Relaxed surfaces of LiKSiTiO5 (P4/nmm)

Miller indices refer to the conventional cell with roughly a = 6.5 Å, c = 10.4 Å. A slab's termination, or an adsorbate's site, needn't be the most stable one. Unless it was free, the lattice is the bulk crystal's, which may come from another functional.

A (100) slab (8 K, 8 Li, 40 O, 8 Si and 8 Ti atoms), relaxed in r2SCAN:
72
Lattice="6.4793 0 0 0 10.3065 0 0 0 28.5186" pbc="T T F"
K 0.078 5.192 7.377
O 4.894 1.299 7.817
Li 4.773 9.913 8.035
O 4.776 6.445 8.423
O 3.444 8.765 9.028
O 6.12 8.789 8.975
Si 4.848 2.151 9.13
O 3.367 2.992 9.148
O 6.29 3.085 9.153
Si 4.797 7.777 9.265
O 1.461 6.765 9.407
Ti 1.53 8.443 9.476
Ti 1.599 2.446 9.612
O 1.573 0.755 9.757
K 3.295 5.267 10.458
O 4.847 1.33 10.592
O 4.839 7.387 10.845
K 6.364 5.192 10.887
Li 0.013 0.114 10.959
Li 3.152 0.089 10.974
O 1.6 3.171 11.331
O 1.524 8.931 11.291
O 0.256 1.236 12.581
O 2.92 1.27 12.604
Ti 4.833 1.814 12.563
O 4.85 3.512 12.557
O 2.904 7.123 12.608
Si 1.575 2.189 12.659
O 0.199 7.143 12.706
Ti 4.783 7.813 12.672
Si 1.558 8.028 12.689
O 4.754 9.516 12.729
O 1.521 3.125 13.97
O 1.606 9.002 13.993
K 3.223 5.077 14.105
Li 3.247 10.277 14.216
Li 0.007 0.029 14.303
K 6.462 5.229 14.413
O 4.846 1.304 14.526
O 4.76 7.182 14.549
O 1.514 0.79 15.789
Si 4.798 2.278 15.83
Ti 1.544 2.494 15.847
O 3.439 3.163 15.813
O 6.144 3.183 15.91
Si 4.814 8.118 15.859
O 6.159 9.036 15.915
O 3.495 9.071 15.937
O 1.61 6.794 15.961
Ti 1.593 8.493 15.956
O 4.764 1.375 17.227
O 4.84 7.136 17.188
Li 6.392 10.217 17.544
K 3.124 5.115 17.632
Li 3.253 10.192 17.56
O 1.6 2.92 17.673
O 1.607 8.977 17.926
K 0.055 5.04 18.061
O 4.813 9.552 18.761
Ti 4.839 7.861 18.907
Ti 4.769 1.864 19.043
O 4.701 3.541 19.112
Si 1.557 2.529 19.253
O 3.05 7.221 19.366
O 0.127 7.314 19.371
Si 1.608 8.156 19.389
O 0.204 1.541 19.49
O 2.881 1.518 19.543
O 1.536 3.862 20.095
Li 1.534 0.394 20.483
O 1.654 9.007 20.701
K 3.317 5.114 21.141

A (001) slab (4 K, 4 Li, 20 O, 4 Si and 4 Ti atoms), relaxed in r2SCAN:
36
Lattice="6.4793 0 0 0 6.4793 0 0 0 25.8665" pbc="T T F"
K 3.015 0.225 8.153
K 0.225 3.015 8.153
O 1.62 1.62 9.513
O 4.863 0.286 9.791
O 4.856 2.954 9.791
O 0.286 4.863 9.791
O 2.954 4.856 9.791
Ti 4.859 4.859 10.358
Si 4.859 1.62 10.741
Si 1.62 4.859 10.741
Ti 1.62 1.62 11.213
O 3.535 1.617 11.7
O 6.184 1.623 11.7
O 1.617 3.535 11.7
O 1.623 6.184 11.7
O 4.859 4.859 12.059
Li 3.238 0.001 12.937
Li 0.001 3.238 12.937
Li 3.241 3.241 12.929
Li 6.478 6.478 12.929
O 1.62 1.62 13.808
O 4.863 0.296 14.167
O 4.856 2.944 14.167
O 0.296 4.863 14.167
O 2.944 4.856 14.167
Ti 4.859 4.859 14.653
Si 4.859 1.62 15.126
Si 1.62 4.859 15.126
Ti 1.62 1.62 15.509
O 3.525 1.616 16.075
O 6.194 1.623 16.075
O 1.616 3.525 16.075
O 1.623 6.194 16.075
O 4.859 4.859 16.354
K 3.464 3.464 17.713
K 6.254 6.254 17.713

A (101) slab (16 K, 16 Li, 80 O, 16 Si and 16 Ti atoms), relaxed in r2SCAN with the first 68 atoms held:
144
Lattice="6.4793 0 0 0 24.3479 0 0 0 27.0522" pbc="T T F"
O 1.62 5.789 11.524
O 1.62 17.963 11.524
O 0.279 3.491 11.658
O 2.961 3.491 11.658
Si 4.859 9.72 11.747
O 0.279 15.665 11.658
O 2.961 15.665 11.658
Si 4.859 21.894 11.747
Ti 1.62 10.013 11.931
Ti 1.62 22.186 11.931
K 0 0.914 11.951
K 3.24 0.914 11.951
Ti 4.859 3.99 11.972
Li 0 7.001 11.951
Li 3.24 7.001 11.951
K 0 13.088 11.951
K 3.24 13.088 11.951
Ti 4.859 16.164 11.972
Li 0 19.175 11.951
Li 3.24 19.175 11.951
Si 1.62 4.283 12.156
O 3.518 10.511 12.245
O 6.2 10.511 12.245
Si 1.62 16.457 12.156
O 3.518 22.685 12.245
O 6.2 22.685 12.245
O 4.859 8.214 12.379
O 4.859 20.388 12.379
O 4.859 5.421 12.871
O 4.859 17.595 12.871
O 4.859 2.481 13.265
O 4.859 14.655 13.265
O 1.62 4.366 13.787
O 1.62 16.54 13.787
O 1.62 9.501 13.852
O 1.62 21.675 13.852
O 0.283 7.201 13.99
O 2.956 7.201 13.99
O 0.283 19.375 13.99
O 2.956 19.375 13.99
O 1.62 1.42 14.182
O 1.62 13.594 14.182
Ti 4.859 7.683 14.293
Ti 4.859 19.857 14.293
Si 1.62 7.996 14.49
Si 1.62 20.17 14.49
Li 0 5.277 14.694
Li 3.24 5.277 14.694
K 0 11.364 14.694
K 3.24 11.364 14.694
Li 0 17.451 14.694
Li 3.24 17.451 14.694
K 0 23.538 14.694
K 3.24 23.538 14.694
Si 4.859 2.558 14.898
Si 4.859 14.732 14.898
Ti 1.62 2.871 15.095
Ti 1.62 15.045 15.095
O 4.859 9.134 15.206
O 4.859 21.308 15.206
O 3.523 3.353 15.398
O 6.196 3.353 15.398
O 3.523 15.527 15.398
O 6.196 15.527 15.398
O 4.859 1.053 15.536
O 4.859 13.227 15.536
O 4.859 6.188 15.601
O 4.859 18.362 15.601
O 4.877 5.274 7.695
O 4.877 17.448 7.695
K 6.424 3.113 8.022
K 6.424 15.287 8.023
O 0.196 10.788 8.505
O 2.998 10.8 8.494
O 0.196 22.962 8.505
O 2.998 22.974 8.494
O 1.571 0.976 8.605
O 1.571 13.15 8.605
K 3.305 2.92 8.874
O 1.616 4.788 8.854
K 3.305 15.094 8.874
O 1.616 16.962 8.854
Ti 4.833 11.162 8.975
Si 1.593 11.625 8.989
Ti 4.833 23.336 8.975
Si 1.593 23.799 8.989
Si 4.859 5.938 9.109
Si 4.859 18.112 9.109
O 3.46 6.895 9.471
O 6.252 6.9 9.481
Li 0.028 8.829 9.465
Li 3.189 8.818 9.474
O 3.46 19.068 9.471
O 6.252 19.074 9.481
Li 0.028 21.003 9.465
Li 3.189 20.992 9.474
Ti 1.615 6.217 9.667
Ti 1.615 18.391 9.667
O 4.821 0.424 9.828
O 4.821 12.598 9.827
O 4.845 9.614 10.117
O 4.845 21.788 10.117
O 4.851 4.751 10.24
O 4.852 16.925 10.24
O 1.615 11.403 10.648
O 1.615 23.577 10.648
O 1.619 8.614 10.888
O 1.619 20.788 10.888
O 1.635 8.189 16.1
O 1.635 20.363 16.1
O 1.624 5.321 16.367
O 1.624 17.495 16.367
O 1.575 2.227 16.969
O 1.575 14.401 16.969
Ti 1.647 6.766 17.248
Ti 1.647 18.94 17.248
Li 6.27 3.493 17.259
Si 4.895 6.154 17.284
Li 6.269 15.666 17.259
Si 4.895 18.328 17.284
Ti 4.826 0.661 17.366
Li 3.542 3.494 17.393
Ti 4.826 12.835 17.366
Li 3.542 15.668 17.394
O 3.009 0.023 17.537
O 0.144 12.147 17.494
O 3.009 12.197 17.537
O 0.144 24.321 17.494
O 3.502 6.928 17.828
O 6.273 6.963 17.82
K 4.938 9.263 17.807
O 3.502 19.102 17.828
O 6.273 19.137 17.82
K 4.939 21.437 17.807
Si 1.562 0.866 17.941
O 4.95 4.678 17.865
Si 1.563 13.039 17.941
O 4.949 16.852 17.865
O 4.868 2.144 18.131
O 4.869 14.318 18.131
O 1.463 1.273 19.457
O 1.463 13.447 19.457
K 6.193 2.861 20.193
K 6.193 15.034 20.194

A (211) slab (16 K, 16 Li, 80 O, 16 Si and 16 Ti atoms), relaxed in r2SCAN with the first 54 atoms held:
144
Lattice="12.1739 0 0 -5.277 12.7412 0 0 0 26.7179" pbc="T T F"
O 0.775 0.12 11.536
O 7.814 0.177 11.503
O 6.94 2.692 11.575
O -0.409 12.577 11.704
Ti 2.406 6.111 11.76
O 5.234 8.557 11.873
Si 6.167 12.313 11.86
K 4.363 2.581 11.964
Li 10.45 2.581 11.964
Li 1.724 8.951 11.964
K 7.811 8.951 11.964
Si 9.455 5.59 12.068
O -1.786 9.346 12.055
O 3.857 5.325 12.224
Ti 1.043 11.791 12.168
O 1.786 2.47 12.353
O 0.911 4.985 12.426
O 7.95 5.041 12.392
O 6.245 10.907 12.691
O 10.649 0.681 12.757
O 3.304 10.567 12.891
O 0.512 10.143 13.141
O 1.924 7.34 13.245
Si 0.994 3.58 13.255
Ti 4.735 9.793 13.349
K 2.639 0.219 13.359
Li 8.725 0.219 13.359
Ti 7.438 3.387 13.369
Li 0 6.59 13.359
K 6.087 6.59 13.359
O -1.924 5.84 13.473
Si -0.994 9.599 13.463
O -0.512 3.036 13.576
O 8.869 2.612 13.827
O 5.929 2.273 14.027
O 1.525 12.498 13.961
O 4.224 8.138 14.326
O -0.911 8.195 14.292
O -1.786 10.71 14.364
Ti 11.131 1.388 14.55
O 8.316 7.854 14.493
Si 2.719 7.589 14.65
O 1.786 3.834 14.663
Li -1.724 4.228 14.754
K 4.363 4.228 14.754
O 6.94 4.623 14.845
K -4.363 10.599 14.754
Li 1.724 10.599 14.754
Si 6.007 0.867 14.858
O 0.409 0.602 15.014
Ti -2.406 7.068 14.958
O 5.234 10.488 15.143
O 4.502 0.318 15.182
O 9.637 0.262 15.215
K 0.178 6.675 7.217
Li 4.607 12.666 7.612
O 6.108 11.589 7.663
O 10.656 1.672 7.789
Li 0.09 0.472 7.953
K 4.036 1.536 8.061
O 3.945 4.379 8.092
O 0.355 11.386 8.201
O 1.2 8.74 8.343
K 7.695 7.599 8.545
O 3.213 11.923 8.589
O 9.057 4.366 8.717
O -0.636 4.49 8.713
O 1.593 0.835 9.031
Ti 10.422 2.793 9.041
O -1.828 6.875 9.003
Si 0.438 9.935 9.021
Ti 5.995 10.678 9.165
Ti 1.683 12.233 9.189
Si 2.929 4.336 9.252
Si -1.932 5.305 9.277
O 6.79 1.346 9.37
Li 1.752 7.507 9.541
O -1.054 9.51 9.469
O 4.564 9.457 9.507
K 6.463 4.599 9.617
O 7.511 9.931 9.554
O 1.972 5.48 9.816
O 5.519 6.934 9.789
O 2.744 2.948 9.974
K -2.614 11.392 10.109
O 9.225 2.101 10.355
O -0.339 2.531 10.357
Si 4.639 8.082 10.428
O 1.326 10.648 10.38
Ti 1.226 1.688 10.532
Li 3.712 10.97 10.481
O 5.411 11.978 10.467
Li 0.203 4.558 10.575
Si 7.733 1.63 10.702
Ti -1.372 8.066 10.661
O 3.051 7.698 10.808
O -1.811 4.805 10.938
O 0.182 7.458 11.089
O -2.889 7.032 11.327
O 2.895 6.135 15.348
O -0.177 5.775 15.618
O 1.827 8.373 15.795
Li 8.431 2.172 15.89
O 9.174 5.473 15.921
Si 4.383 11.517 15.982
Ti 1.362 5.154 16.064
O 6.802 1.17 16.244
Li -0.242 8.662 16.24
Ti -1.299 11.545 16.224
O 10.781 2.468 16.277
Si 7.597 5.061 16.274
O 2.896 11.023 16.261
O 0.288 10.721 16.487
K 2.604 1.896 16.59
K 5.696 8.353 16.747
O -2.776 10.239 16.766
O -2.058 7.722 16.899
O 6.697 6.109 17.029
O 7.761 3.638 17.124
O 4.684 3.302 17.164
O 0.923 3.724 17.255
Li -1.671 5.767 17.346
Si -3.062 8.843 17.425
O 5.209 11.769 17.407
Ti 10.428 0.895 17.493
Ti 6.203 2.523 17.514
Si 1.959 7.846 17.466
Si -0.518 3.167 17.645
O -1.825 12.471 17.566
O 1.883 6.272 17.666
Ti 1.74 10.372 17.653
O 0.711 8.715 18.024
O 3.205 8.752 17.985
O -1.543 4.149 18.33
K 4.459 5.509 18.337
O 9.047 1.327 18.358
O -0.326 1.669 18.381
O 7.943 8.805 18.437
Li 8.937 3.316 18.563
K -3.942 11.748 18.65
O 2.034 11.362 19.009
Li 7.385 0.504 19.057
O 6.372 2.028 19.148
K 4.322 10.354 19.65
